Relaxed structures from a DFT study of an O vacancy holding one H in amorphous Ga-Zn oxide (Ga:Zn = 1:2)

They can include metastable forms and reference structures, such as a clean host or a free molecule. Learned potentials proposed many of the starting structures, and made any amorphous part.

A periodic cell (Ga24HO83Zn48, charge -1), relaxed in HSE06:
156
Lattice="12.5613 0 0 0 12.5613 0 0 0 12.5613" pbc="T T T"
Zn 0.344 3.986 0.102
Zn 10.613 8.91 0.085
Ga 7.164 11.061 0.262
O 7.454 1.826 0.441
Zn 6.337 3.574 0.375
O 2.62 12.197 0.479
O 6.7 9.307 0.611
O 10.821 10.757 0.582
O 3.02 9.386 0.743
Ga 8.898 6.223 0.924
O 10.405 7.227 1.119
O 0.676 7.589 1.051
O 9.097 4.354 1.232
Zn 3.308 2.891 1.262
Zn 4.858 9.066 1.315
Zn 4.425 12.062 1.416
O 8.033 11.882 1.704
Zn 10.782 3.487 1.787
O 12.305 4.905 1.819
Ga 9.908 11.612 1.927
Zn 1.468 11.843 1.948
Ga 11.941 6.716 2.017
O 10.431 0.778 2.119
Ga 7.236 1.03 2.091
O 6.32 4.388 2.072
Zn 6.106 6.277 2.139
O 4.657 7.345 2.062
Zn 1.782 8.786 2.107
O 5.4 0.928 2.315
O 7.998 6.486 2.533
O 0.765 0.91 2.645
O 4.663 10.534 2.609
Ga 8.025 4.24 2.792
O 2.401 3.18 2.912
O 1.248 10.54 3.247
O 7.835 2.366 3.251
Ga 11.643 1.148 3.397
Zn 0.561 4.09 3.408
O 10.288 10.553 3.397
O 11.47 2.992 3.598
Ga 2.249 1.374 3.72
O 12.103 7.319 3.721
Zn 3.944 7.271 3.809
O 2.225 8.128 3.906
Ga 5.925 10.982 3.873
H 6.916 12.189 3.905
Zn 4.581 0.823 4.122
Zn 12.052 10.917 4.225
O 9.043 4.733 4.269
O 7.01 9.55 4.257
Zn 2.959 10.229 4.325
Zn 3.173 4.204 4.361
O 4.528 5.498 4.354
Zn 8.644 6.651 4.398
Zn 8.849 10.19 4.612
O 1.465 5.168 4.682
Ga 1.042 6.943 4.883
O 11.449 0.18 4.953
Ga 7.382 2.373 5.047
O 4.46 11.448 4.965
Zn 10.295 3.493 5.14
Zn 11.263 8.349 5.196
O 1.352 1.534 5.344
O 6.912 6.73 5.349
O 4.582 8.467 5.341
O 5.86 1.485 5.422
O 9.345 8.313 5.386
Ga 6.383 8.458 5.543
Ga 5.671 5.455 5.738
O 8.997 2.174 5.816
O 12.248 9.884 5.84
Zn 9.661 0.363 6.012
O 6.725 3.957 5.974
O 8.497 11.443 6.01
O 3.399 3.494 6.238
O 12.13 6.942 6.28
O 2.182 7.168 6.485
O 2.636 10.192 6.477
Zn 12.476 0.79 6.605
Ga 2.447 1.989 6.735
Zn 5.15 2.576 6.813
O 11.221 4.072 6.763
Ga 3.421 8.483 6.751
Zn 4.185 11.602 6.843
Zn 2.8 5.298 6.926
Zn 8.174 4.568 7.103
O 9.156 6.229 7.094
Ga 10.957 5.817 7.183
Ga 8.81 8.068 7.187
Ga 0.885 10.266 7.154
O 4.736 5.744 7.332
O 7.068 8.758 7.253
O 3.769 0.888 7.383
Zn 7.352 11.163 7.494
O 10.742 0.945 7.62
O 1.08 2.03 7.937
O 0.491 11.877 7.934
Zn 0.661 7.089 7.999
Zn 0.175 3.724 8.079
O 5.559 11.445 8.234
O 1.442 5.203 8.289
O 4.209 8.463 8.383
O 0.995 8.99 8.522
Zn 10.035 2.491 8.596
O 5.418 3.123 8.624
O 8.505 3.6 8.64
Zn 6.015 7.779 8.725
O 9.529 8.724 8.709
Zn 10.751 11.974 8.663
O 8.724 11.495 8.835
O 11.521 6.341 8.856
Ga 5.095 4.895 8.956
Zn 4.685 0.772 9.149
Zn 1.338 0.58 9.252
O 6.576 5.976 9.395
Zn 7.106 2.749 9.582
O 11.584 3.284 9.57
Zn 2.785 8.812 9.658
Zn 5.271 10.357 9.818
Zn 10.254 7.437 10.009
O 6.378 1.03 10.115
Zn 2.044 5.55 10.119
Zn 12.518 9.55 10.054
Ga 9.15 10.112 10.065
O 10.966 10.773 10.098
O 3.025 1.193 10.218
O 3.774 4.744 10.206
Zn 8.178 0.211 10.27
O 6.428 8.897 10.257
Zn 11.293 4.982 10.37
O 3.472 10.459 10.417
O 9.488 1.599 10.541
Ga 7.82 5.475 10.69
O 2.084 7.414 10.702
Zn 3.463 3.006 10.91
O 9.594 5.776 10.855
O 0.207 0.569 10.97
Zn 11.414 1.913 10.962
O 11.737 8.137 11.173
O 7.357 3.823 11.282
O 9.092 8.697 11.345
O 0.424 5.433 11.376
O 8.217 11.195 11.367
O 0.85 10.388 11.568
Ga 7.317 8.357 11.748
Ga 0.658 7.261 11.816
Zn 11.865 11.565 11.757
Zn 1.867 1.041 11.903
Zn 5.827 1.122 11.982
Ga 2.591 10.549 12.001
Zn 9.007 2.76 12.107
O 7.464 6.563 12.273
O 1.937 2.924 12.401
O 5.557 11.837 12.412
O 4.652 2.657 12.484
O 11.113 3.054 12.494

A periodic cell (Ga24HO83Zn48, charge +1), relaxed in r2SCAN:
156
Lattice="12.5613 0 0 0 12.5613 0 0 0 12.5613" pbc="T T T"
Zn 0.491 4.045 0.006
Zn 6.428 3.462 0.258
O 7.717 1.805 0.419
O 2.173 12.14 0.393
O 11.325 10.921 0.715
Ga 6.841 11.135 0.735
O 6.539 9.336 0.83
O 0.569 7.773 0.909
O 3.083 9.714 0.931
Ga 8.814 6.411 1.019
O 10.326 7.431 1.127
O 9.149 4.561 1.24
O 5.463 12.306 1.162
Zn 3.345 2.598 1.289
Zn 0.617 11.676 1.538
Zn 10.847 3.729 1.551
O 12.37 5.033 1.657
Zn 4.8 9.057 1.681
Zn 3.631 11.632 1.742
O 8.247 11.797 1.728
O 6.284 4.281 1.948
Ga 11.904 6.835 1.92
Ga 8.352 1.145 1.986
O 4.456 7.254 1.999
Zn 1.683 8.864 2.037
Ga 10.061 11.436 1.967
O 10.19 0.77 2.225
Zn 5.826 6.08 2.241
O 0.493 0.868 2.451
O 3.591 0.946 2.579
O 7.81 6.449 2.591
Ga 7.982 4.315 2.68
O 2.28 3.185 2.893
Zn 5.438 0.56 3.105
O 1.102 10.591 3.067
O 7.869 2.424 3.222
O 4.269 10.396 3.236
Zn 0.603 4.244 3.265
Ga 11.527 1.288 3.397
Ga 2.007 1.369 3.406
O 11.459 3.137 3.41
O 10.357 10.485 3.473
O 12.016 7.228 3.68
Zn 3.818 7.206 3.786
O 2.094 8.09 3.826
O 7.03 9.583 4.051
Zn 3.264 4.193 4.232
O 4.692 5.443 4.196
Zn 12.118 11.018 4.245
Ga 5.864 11.066 4.151
O 8.81 4.647 4.346
Zn 2.643 10.014 4.289
Zn 8.503 6.693 4.421
Zn 8.801 10.211 4.624
O 1.525 5.165 4.653
O 11.469 0.267 4.919
Ga 0.968 6.915 4.866
Zn 10.431 3.688 5.002
O 1.706 0.991 5.134
Ga 7.736 2.879 5.097
Zn 11.265 8.412 5.115
O 4.612 8.073 5.348
O 9.361 8.34 5.353
O 6.319 1.655 5.465
H 6.592 0.736 5.596
O 6.973 6.95 5.56
Ga 6.3 8.772 5.584
Ga 5.674 5.682 5.725
O 9.297 2.26 5.775
O 12.371 9.878 5.758
O 5.612 10.655 5.95
Zn 9.678 0.348 6.021
O 3.461 3.385 6.043
O 8.415 11.538 5.982
O 6.702 4.137 6.106
O 12.113 6.983 6.236
O 2.757 10.133 6.295
O 2.154 7.122 6.431
Ga 2.592 1.805 6.51
Zn 12.529 0.637 6.608
O 11.311 4.081 6.683
Ga 3.462 8.371 6.712
Zn 5.239 2.654 6.759
Zn 2.778 5.186 6.775
Zn 4.23 11.445 7.038
Ga 10.994 5.824 7.14
Ga 8.766 8.044 7.114
Ga 1.014 10.248 7.07
O 3.975 0.841 7.226
O 9.196 6.235 7.153
O 4.639 5.733 7.282
O 7.131 8.886 7.328
Zn 7.159 11.079 7.447
O 10.794 0.886 7.586
O 1.147 2.002 7.634
Zn 7.878 4.89 7.557
O 0.862 11.892 7.797
Zn 10.169 2.729 7.892
Zn 0.34 3.699 8.05
Zn 0.766 7.056 7.952
O 1.576 5.149 8.273
O 4.225 8.433 8.339
O 1.092 8.98 8.437
O 5.526 11.578 8.543
O 5.421 3.156 8.595
O 8.549 3.452 8.552
Zn 6.04 7.891 8.733
O 9.589 8.637 8.669
O 11.677 6.254 8.793
Ga 5.066 4.927 8.902
O 8.469 11.431 9.02
Zn 1.486 0.632 9.099
Zn 4.735 0.787 9.137
Zn 10.278 12.461 9.074
O 6.714 5.927 9.196
O 11.546 3.253 9.356
Zn 7.122 2.76 9.542
Zn 2.917 8.871 9.667
Zn 10.387 7.322 9.809
Zn 12.469 9.571 9.814
Ga 9.247 10.002 9.863
O 10.951 10.847 9.992
O 3.059 1.27 10.144
Zn 2.14 5.588 10.1
Zn 5.541 10.6 10.218
O 6.286 1.233 10.3
O 3.882 4.804 10.284
Zn 11.306 4.876 10.335
O 6.448 8.857 10.317
Zn 7.897 0.118 10.456
O 3.622 10.446 10.544
O 9.588 1.119 10.621
O 2.103 7.464 10.648
Zn 11.445 1.928 10.741
Ga 7.846 5.587 10.705
O 9.636 5.807 10.694
O 0.263 0.609 10.758
Zn 3.617 3.02 10.93
O 11.65 8.187 11.031
O 7.499 3.871 11.248
O 0.43 5.479 11.286
O 0.819 10.206 11.417
O 6.804 11.488 11.517
Zn 11.994 11.599 11.511
O 8.994 9.344 11.587
Ga 0.616 7.338 11.674
Zn 1.869 1.085 11.796
Zn 9.099 2.707 11.826
Ga 7.295 8.583 11.873
Ga 2.506 10.545 11.947
Zn 5.811 0.901 12.158
O 7.567 6.754 12.215
O 11.084 3.14 12.269
O 2.011 2.924 12.391
O 4.734 2.541 12.519
Zn 10.717 9.029 12.55

A periodic cell (Ga24HO83Zn48, charge +1), relaxed in HSE06:
156
Lattice="12.5613 0 0 0 12.5613 0 0 0 12.5613" pbc="T T T"
Zn 0.493 4.045 0.004
Zn 6.433 3.46 0.26
O 7.726 1.809 0.423
O 2.17 12.137 0.389
O 11.314 10.932 0.712
Ga 6.842 11.141 0.743
O 6.545 9.346 0.827
O 0.575 7.76 0.909
O 3.082 9.718 0.93
Ga 8.818 6.42 1.03
O 10.332 7.432 1.135
O 5.467 12.306 1.169
Zn 3.343 2.596 1.29
O 9.156 4.578 1.255
Zn 0.621 11.677 1.544
Zn 10.849 3.74 1.555
O 12.371 5.035 1.66
Zn 4.798 9.052 1.667
Zn 3.636 11.631 1.741
O 8.251 11.81 1.724
O 6.296 4.295 1.941
Ga 11.909 6.835 1.923
Ga 8.359 1.151 1.985
O 4.458 7.253 2
Zn 1.688 8.854 2.036
Ga 10.06 11.446 1.967
O 10.19 0.773 2.233
Zn 5.836 6.09 2.233
O 0.493 0.865 2.462
O 3.585 0.944 2.577
O 7.812 6.461 2.591
Ga 7.983 4.318 2.678
O 2.285 3.179 2.899
Zn 5.429 0.563 3.114
O 1.097 10.585 3.065
O 7.864 2.427 3.212
O 4.269 10.393 3.235
Zn 0.608 4.236 3.259
Ga 11.53 1.288 3.4
Ga 2.008 1.368 3.406
O 11.462 3.133 3.416
O 10.351 10.498 3.469
O 12.028 7.233 3.676
Zn 3.825 7.204 3.788
O 2.1 8.085 3.825
O 7.029 9.579 4.068
Zn 3.256 4.195 4.244
O 4.689 5.441 4.205
Zn 12.113 11.011 4.249
Ga 5.859 11.053 4.157
O 8.8 4.645 4.34
Zn 2.642 10.01 4.284
Zn 8.489 6.695 4.424
O 1.526 5.17 4.638
Zn 8.801 10.21 4.632
O 11.475 0.27 4.917
Ga 0.975 6.912 4.859
Zn 10.419 3.679 5
O 1.72 0.994 5.13
Ga 7.727 2.883 5.085
Zn 11.269 8.403 5.122
O 6.299 1.673 5.438
O 4.615 8.067 5.355
O 9.365 8.338 5.361
H 6.559 0.752 5.554
O 6.967 6.949 5.569
Ga 6.297 8.768 5.594
Ga 5.672 5.681 5.727
O 9.281 2.257 5.756
O 12.369 9.876 5.763
Zn 9.677 0.354 6.016
O 5.608 10.643 5.954
O 8.42 11.536 5.989
O 3.45 3.387 6.051
O 6.706 4.141 6.098
O 12.115 6.968 6.225
O 2.754 10.126 6.295
O 2.156 7.121 6.423
Ga 2.592 1.802 6.508
Zn 12.524 0.633 6.616
O 11.301 4.084 6.682
Ga 3.458 8.371 6.707
Zn 5.232 2.669 6.75
Zn 2.785 5.194 6.793
Zn 4.238 11.451 7.038
Ga 10.992 5.824 7.137
Ga 8.765 8.041 7.113
Ga 1.016 10.246 7.069
O 3.975 0.846 7.222
O 9.198 6.237 7.151
O 4.648 5.718 7.287
O 7.132 8.874 7.331
Zn 7.159 11.077 7.447
O 10.786 0.885 7.586
O 1.148 2.004 7.627
Zn 7.886 4.883 7.552
O 0.875 11.89 7.788
Zn 10.176 2.731 7.9
Zn 0.761 7.06 7.935
Zn 0.34 3.7 8.042
O 1.571 5.155 8.276
O 4.215 8.411 8.335
O 1.088 8.981 8.431
O 8.547 3.441 8.54
O 5.525 11.578 8.548
O 5.432 3.16 8.589
Zn 6.035 7.896 8.742
O 9.583 8.632 8.668
O 11.675 6.26 8.782
Ga 5.075 4.923 8.908
O 8.469 11.423 9.031
Zn 1.48 0.639 9.096
Zn 4.739 0.794 9.133
Zn 10.263 12.458 9.072
O 6.71 5.923 9.213
O 11.554 3.258 9.358
Zn 7.12 2.771 9.547
Zn 2.927 8.862 9.671
Zn 10.392 7.323 9.805
Zn 12.48 9.563 9.823
Ga 9.261 9.999 9.856
O 10.957 10.842 9.979
O 3.059 1.272 10.142
Zn 2.149 5.595 10.1
Zn 5.534 10.601 10.227
O 6.292 1.234 10.3
O 3.881 4.794 10.277
Zn 11.314 4.888 10.321
O 6.421 8.85 10.338
Zn 7.891 0.111 10.456
O 9.591 1.115 10.618
O 3.614 10.437 10.555
Zn 11.443 1.937 10.744
Ga 7.849 5.59 10.712
O 9.633 5.805 10.671
O 2.1 7.465 10.655
O 0.257 0.613 10.756
Zn 3.617 3.018 10.946
O 11.655 8.18 11.035
O 7.508 3.877 11.252
O 0.433 5.477 11.287
O 0.815 10.211 11.423
O 6.796 11.495 11.529
Zn 11.987 11.597 11.5
O 8.992 9.342 11.573
Ga 0.616 7.328 11.678
Zn 1.865 1.08 11.785
Zn 9.102 2.698 11.824
Ga 7.297 8.59 11.874
Ga 2.499 10.544 11.951
Zn 5.814 0.902 12.16
O 7.588 6.764 12.216
O 11.088 3.132 12.283
O 2.011 2.915 12.397
O 4.741 2.541 12.526
Zn 10.712 9.026 12.546

A periodic cell (Ga24HO83Zn48, charge +1), relaxed in r2SCAN:
156
Lattice="12.5613 0 0 0 12.5613 0 0 0 12.5613" pbc="T T T"
O 4.758 2.722 0.123
O 2.238 12.079 0.4
Zn 6.452 3.669 0.468
O 7.657 1.873 0.579
O 2.991 9.419 0.593
O 11.246 10.883 0.642
Ga 6.786 11.056 0.573
O 6.482 9.248 0.681
O 0.623 7.687 0.846
O 10.441 7.322 0.903
Ga 8.867 6.383 0.967
O 5.455 12.224 0.98
Zn 4.667 8.849 1.227
O 9.072 4.509 1.291
Zn 3.348 2.619 1.412
Zn 0.602 11.618 1.429
Zn 10.815 3.759 1.575
O 12.368 5.006 1.643
O 8.137 11.712 1.709
Zn 3.734 11.759 1.706
Ga 11.929 6.815 1.864
Zn 1.716 8.819 1.921
Ga 9.975 11.365 1.901
Ga 8.24 1.037 2.072
O 4.659 7.213 2.111
O 10.091 0.684 2.237
O 6.43 4.491 2.194
O 0.423 0.761 2.437
Zn 6.273 6.422 2.456
O 8.091 6.987 2.487
O 3.516 0.851 2.723
O 2.204 3.119 2.936
Ga 8.07 4.082 2.861
O 3.974 10.236 2.928
O 0.948 10.483 2.935
Zn 0.533 4.202 3.255
Ga 11.449 1.231 3.36
Ga 1.885 1.309 3.423
O 7.831 2.244 3.443
O 11.432 3.064 3.378
O 10.277 10.426 3.419
O 11.985 7.24 3.627
O 2.08 8.043 3.747
Zn 3.792 7.167 3.768
O 9.128 4.801 4.168
O 6.941 9.599 4.211
Zn 2.352 10.004 4.211
Ga 5.259 10.301 4.189
Zn 12.025 10.99 4.16
Zn 4.81 0.934 4.267
Zn 8.783 6.692 4.273
H 5.115 2.441 4.444
Zn 3.098 4.064 4.366
O 4.332 5.478 4.496
Zn 8.756 10.237 4.618
O 1.378 5.109 4.668
Ga 0.95 6.883 4.81
O 11.508 0.218 4.894
O 6.832 6.557 4.886
Zn 10.449 3.691 5.006
Zn 11.267 8.431 5.059
O 4.984 11.824 5.095
O 1.665 1.111 5.208
O 4.694 8.617 5.172
O 9.339 8.333 5.329
Ga 7.668 2.315 5.383
Ga 6.517 8.255 5.407
Ga 5.707 5.3 5.651
O 12.451 9.871 5.659
O 9.432 2.223 5.769
Zn 9.818 0.302 6.041
O 8.581 11.473 6.028
O 6.833 3.911 6.068
O 3.472 3.46 6.227
O 12.134 7.023 6.204
O 2.744 10.225 6.186
O 2.256 7.175 6.311
O 6.735 1.167 6.423
Zn 0.016 0.673 6.601
Ga 2.527 1.938 6.618
Ga 3.479 8.5 6.597
O 11.343 4.093 6.69
Zn 2.94 5.33 6.806
Zn 5.283 2.383 6.873
Zn 4.207 11.623 6.883
Ga 1.014 10.306 7.032
Ga 11.014 5.839 7.104
O 9.189 6.183 7.065
Ga 8.844 8.013 7.119
O 7.057 8.387 7.138
O 4.868 5.74 7.299
Zn 7.216 11.974 7.307
O 3.848 0.921 7.364
O 10.872 0.902 7.614
Zn 7.945 4.774 7.569
O 1.095 2.053 7.736
O 0.891 11.926 7.801
Zn 10.222 2.74 7.895
Zn 0.786 7.109 7.904
Zn 0.363 3.797 8.056
O 1.606 5.258 8.21
O 4.224 8.456 8.22
O 5.545 11.605 8.327
O 1.103 9.018 8.365
O 8.58 3.366 8.624
Zn 5.968 7.675 8.634
O 9.602 8.699 8.612
O 5.462 3.062 8.672
O 11.659 6.325 8.753
Ga 5.131 4.826 8.92
O 8.476 11.594 8.963
Zn 10.275 12.552 9.116
Zn 1.469 0.666 9.157
Zn 4.704 0.755 9.239
O 6.777 5.795 9.2
O 11.572 3.3 9.364
Zn 7.143 2.682 9.634
Zn 2.95 8.899 9.585
Zn 10.362 7.387 9.823
Zn 12.475 9.63 9.751
Ga 9.185 10.092 9.77
Zn 5.632 10.526 9.986
O 10.916 10.878 9.951
Zn 2.184 5.601 10.052
O 3.059 1.281 10.241
O 6.4 8.72 10.172
O 3.891 4.774 10.262
Zn 11.334 4.943 10.294
O 6.255 1.155 10.439
O 3.687 10.501 10.405
O 2.124 7.487 10.547
Zn 7.918 0.114 10.564
O 9.585 1.135 10.737
Ga 7.876 5.518 10.713
O 9.654 5.814 10.65
O 0.244 0.67 10.805
Zn 11.432 2 10.763
Zn 3.601 3.046 11.05
O 11.729 8.219 10.951
O 0.483 5.462 11.24
O 7.48 3.836 11.343
O 0.836 10.361 11.29
O 7.022 11.18 11.34
O 9.028 9.19 11.401
Zn 11.929 11.642 11.471
Ga 0.659 7.327 11.608
Ga 7.298 8.527 11.728
Ga 2.55 10.573 11.814
Zn 1.855 1.073 11.866
Zn 9.082 2.717 11.955
O 7.577 6.704 12.175
Zn 5.812 1.097 12.323
O 11.078 3.16 12.309
Zn 10.713 8.996 12.449
O 2.017 2.906 12.469
Zn 0.485 4.043 12.555

A periodic cell (Ga24HO83Zn48, charge +1), relaxed in HSE06:
156
Lattice="12.5613 0 0 0 12.5613 0 0 0 12.5613" pbc="T T T"
O 4.761 2.711 0.116
O 2.233 12.083 0.396
Zn 6.459 3.644 0.452
O 7.668 1.865 0.576
O 2.992 9.445 0.611
O 11.239 10.897 0.643
Ga 6.792 11.055 0.585
O 6.486 9.252 0.681
O 0.614 7.689 0.849
O 10.425 7.334 0.937
Ga 8.859 6.388 0.983
O 5.458 12.216 0.982
Zn 4.669 8.84 1.212
O 9.074 4.521 1.305
Zn 3.35 2.624 1.405
Zn 0.608 11.624 1.441
Zn 10.816 3.773 1.576
O 12.366 5.015 1.643
O 8.142 11.721 1.712
Zn 3.734 11.753 1.702
Ga 11.926 6.819 1.869
Zn 1.715 8.815 1.924
Ga 9.977 11.377 1.905
Ga 8.242 1.04 2.074
O 4.629 7.201 2.082
O 10.089 0.69 2.247
O 6.43 4.467 2.175
O 0.426 0.768 2.444
Zn 6.233 6.382 2.395
O 8.045 6.965 2.488
O 3.514 0.85 2.719
O 2.212 3.119 2.934
Ga 8.064 4.082 2.859
O 3.984 10.238 2.94
O 0.95 10.485 2.941
Zn 0.541 4.197 3.243
Ga 11.453 1.236 3.36
Ga 1.889 1.317 3.419
O 7.819 2.243 3.437
O 11.437 3.065 3.379
O 10.273 10.441 3.419
O 11.998 7.246 3.626
O 2.087 8.04 3.747
Zn 3.8 7.166 3.762
O 9.117 4.8 4.163
O 6.937 9.591 4.232
Zn 2.36 9.998 4.207
Ga 5.261 10.292 4.199
Zn 12.022 10.985 4.168
Zn 4.801 0.915 4.252
Zn 8.743 6.689 4.273
Zn 3.101 4.081 4.362
H 5.122 2.426 4.495
O 4.366 5.471 4.459
O 1.385 5.118 4.647
Zn 8.756 10.233 4.628
Ga 0.955 6.882 4.803
O 11.519 0.225 4.888
Zn 10.439 3.688 5.001
O 6.84 6.563 4.955
Zn 11.269 8.42 5.067
O 4.995 11.812 5.099
O 1.683 1.116 5.199
O 4.693 8.613 5.18
O 9.34 8.327 5.335
Ga 7.662 2.312 5.378
Ga 6.51 8.26 5.433
O 9.424 2.218 5.746
Ga 5.699 5.295 5.655
O 12.439 9.872 5.671
Zn 9.827 0.307 6.031
O 8.59 11.477 6.03
O 6.827 3.908 6.061
O 3.456 3.472 6.22
O 12.137 7.008 6.196
O 2.74 10.214 6.188
O 2.258 7.169 6.303
O 6.742 1.168 6.424
Zn 0.019 0.673 6.603
Ga 2.53 1.945 6.607
Ga 3.472 8.496 6.597
O 11.335 4.099 6.687
Zn 2.934 5.327 6.826
Zn 5.291 2.389 6.869
Zn 4.212 11.639 6.882
Ga 1.015 10.303 7.03
Ga 11.011 5.84 7.104
O 9.194 6.187 7.075
Ga 8.842 8.011 7.118
O 7.063 8.405 7.154
O 4.862 5.72 7.3
Zn 7.219 11.973 7.305
O 3.851 0.937 7.354
O 10.87 0.903 7.612
Zn 7.947 4.771 7.557
O 1.101 2.059 7.722
O 0.906 11.925 7.787
Zn 10.23 2.742 7.897
Zn 0.781 7.111 7.889
Zn 0.361 3.797 8.049
O 1.6 5.265 8.223
O 4.214 8.431 8.216
O 5.54 11.608 8.333
O 1.103 9.019 8.362
O 8.58 3.362 8.606
Zn 5.973 7.689 8.646
O 9.6 8.695 8.608
O 5.465 3.067 8.671
O 11.659 6.33 8.744
Ga 5.133 4.826 8.925
O 8.478 11.582 8.972
Zn 1.464 0.675 9.148
Zn 10.267 12.543 9.105
Zn 4.709 0.769 9.233
O 6.768 5.795 9.213
O 11.579 3.307 9.366
Zn 7.143 2.695 9.632
Zn 2.959 8.893 9.589
Zn 10.367 7.388 9.817
Zn 12.486 9.62 9.761
Ga 9.202 10.086 9.761
O 10.924 10.872 9.937
Zn 5.626 10.534 10.001
Zn 2.19 5.617 10.059
O 3.059 1.285 10.235
O 6.379 8.722 10.195
O 3.889 4.772 10.256
Zn 11.34 4.954 10.283
O 6.266 1.157 10.436
O 3.68 10.492 10.421
Zn 7.919 0.106 10.561
O 9.651 5.816 10.631
O 2.125 7.496 10.57
O 9.593 1.129 10.727
Ga 7.879 5.523 10.714
O 0.24 0.671 10.798
Zn 11.433 2.007 10.764
O 11.728 8.213 10.96
Zn 3.6 3.048 11.056
O 0.484 5.467 11.245
O 7.499 3.84 11.339
O 0.833 10.363 11.297
O 9.025 9.198 11.393
O 7.018 11.187 11.357
Zn 11.922 11.639 11.459
Ga 0.656 7.324 11.616
Ga 7.302 8.534 11.729
Ga 2.542 10.574 11.821
Zn 1.851 1.074 11.85
Zn 9.09 2.701 11.949
O 7.591 6.712 12.173
Zn 5.811 1.084 12.317
O 11.083 3.151 12.32
O 2.017 2.905 12.47
Zn 10.706 8.992 12.451
Zn 0.486 4.048 12.556

A periodic cell (Ga24HO83Zn48, charge +1), relaxed in r2SCAN:
156
Lattice="12.5613 0 0 0 12.5613 0 0 0 12.5613" pbc="T T T"
O 4.76 2.587 0.017
Zn 0.498 4.023 0.04
Zn 6.473 3.486 0.332
O 7.714 1.78 0.438
O 2.252 12.156 0.469
O 6.574 9.253 0.737
O 11.31 10.904 0.653
Ga 6.848 11.076 0.708
O 0.593 7.736 0.917
Ga 8.804 6.427 0.993
O 3.129 9.697 0.973
O 5.436 12.179 1.038
O 10.341 7.424 1.122
Zn 4.781 8.778 1.13
O 9.14 4.575 1.192
Zn 3.4 2.622 1.366
Zn 0.638 11.68 1.514
Zn 10.826 3.75 1.591
O 12.373 5.015 1.679
O 8.241 11.761 1.728
Zn 3.748 11.679 1.848
Ga 11.908 6.82 1.934
Ga 10.064 11.423 1.903
Ga 8.345 1.116 2.004
O 4.433 7.174 1.961
Zn 1.69 8.85 2.043
O 6.337 4.241 2.054
O 10.205 0.736 2.194
Zn 5.831 6.036 2.334
O 0.535 0.85 2.477
O 7.788 6.514 2.546
O 3.7 0.981 2.715
Ga 8.068 4.351 2.715
O 2.298 3.181 2.931
O 0.934 10.508 2.988
O 8.062 2.461 3.233
Zn 0.587 4.205 3.295
Ga 11.536 1.279 3.365
Ga 2.046 1.363 3.443
O 11.443 3.113 3.438
O 10.418 10.445 3.385
O 3.803 10.621 3.502
Zn 5.386 0.734 3.66
O 12.033 7.212 3.691
Zn 3.868 7.339 3.767
O 2.078 8.074 3.836
O 7.134 9.732 4.065
H 4.526 10.706 4.136
O 9.035 4.846 4.225
O 4.688 5.522 4.218
Zn 12.072 11.055 4.238
Zn 3.282 4.233 4.259
Zn 8.564 6.741 4.372
Zn 2.224 9.999 4.449
Zn 8.975 10.046 4.538
Ga 6.752 11.558 4.564
O 1.519 5.133 4.662
O 11.423 0.272 4.909
Ga 0.997 6.873 4.863
Zn 10.329 3.663 5.023
O 5.907 1.897 5.114
Ga 7.524 2.731 5.054
Zn 11.375 8.403 5.139
O 1.669 0.991 5.164
O 4.615 8.226 5.317
O 9.47 8.33 5.383
O 6.987 7.048 5.46
Ga 6.315 8.877 5.508
Ga 5.758 5.71 5.703
O 0.016 9.866 5.682
O 8.329 11.596 5.734
O 9.114 2.295 5.816
Zn 9.616 0.419 5.959
O 5.71 10.784 5.958
O 3.388 3.425 6.084
O 6.832 4.215 6.052
O 12.155 6.959 6.252
O 2.192 7.128 6.428
O 2.768 10.169 6.408
Ga 2.552 1.829 6.534
Zn 12.498 0.654 6.611
Zn 5.179 2.638 6.702
O 11.273 4.05 6.699
Ga 3.481 8.398 6.717
Zn 2.823 5.221 6.807
Zn 4.246 11.487 7.02
Ga 10.997 5.812 7.13
Ga 8.762 8.023 7.104
O 9.2 6.226 7.157
Ga 1.034 10.275 7.168
O 3.927 0.856 7.259
O 4.713 5.735 7.265
O 7.144 8.907 7.29
O 10.728 0.892 7.531
Zn 7.946 4.812 7.541
Zn 7.114 11.028 7.538
O 1.106 2.004 7.658
Zn 10.169 2.736 7.947
O 0.773 11.913 7.861
Zn 0.783 7.053 7.959
Zn 0.34 3.725 8.052
O 1.59 5.162 8.282
O 4.239 8.4 8.346
O 5.489 3.105 8.525
O 1.106 8.966 8.482
O 9.634 8.644 8.622
O 5.489 11.588 8.583
O 8.579 3.46 8.668
Zn 6.051 7.829 8.685
O 11.685 6.244 8.785
Ga 5.125 4.876 8.867
O 8.497 11.44 8.942
Zn 1.476 0.668 9.132
Zn 10.308 12.495 9.071
Zn 4.728 0.801 9.167
O 6.745 5.89 9.182
O 11.571 3.238 9.378
Zn 7.126 2.714 9.59
Zn 2.979 8.833 9.714
Zn 10.408 7.337 9.806
Ga 9.292 10.018 9.807
Zn 12.517 9.579 9.874
O 10.985 10.87 9.962
Zn 2.187 5.567 10.101
O 3.061 1.279 10.181
O 3.922 4.756 10.237
O 6.466 8.818 10.248
Zn 5.593 10.588 10.242
Zn 11.331 4.881 10.327
O 6.281 1.189 10.374
Zn 7.927 0.1 10.486
O 9.607 1.109 10.624
O 3.696 10.373 10.634
Ga 7.883 5.544 10.68
O 9.669 5.807 10.682
O 2.169 7.43 10.703
O 0.289 0.637 10.807
Zn 11.459 1.942 10.788
Zn 3.62 3.027 10.999
O 11.716 8.166 11.028
O 7.5 3.852 11.279
O 0.466 5.437 11.288
O 0.869 10.27 11.449
O 9.088 9.258 11.49
O 7.007 11.311 11.469
Zn 11.995 11.624 11.504
Ga 0.654 7.284 11.69
Ga 7.38 8.566 11.766
Zn 1.9 1.083 11.853
Zn 9.108 2.709 11.866
Ga 2.557 10.585 12.001
Zn 5.801 0.932 12.239
O 7.589 6.739 12.158
O 11.088 3.118 12.318
O 2.042 2.921 12.45
Zn 10.767 9.003 12.543
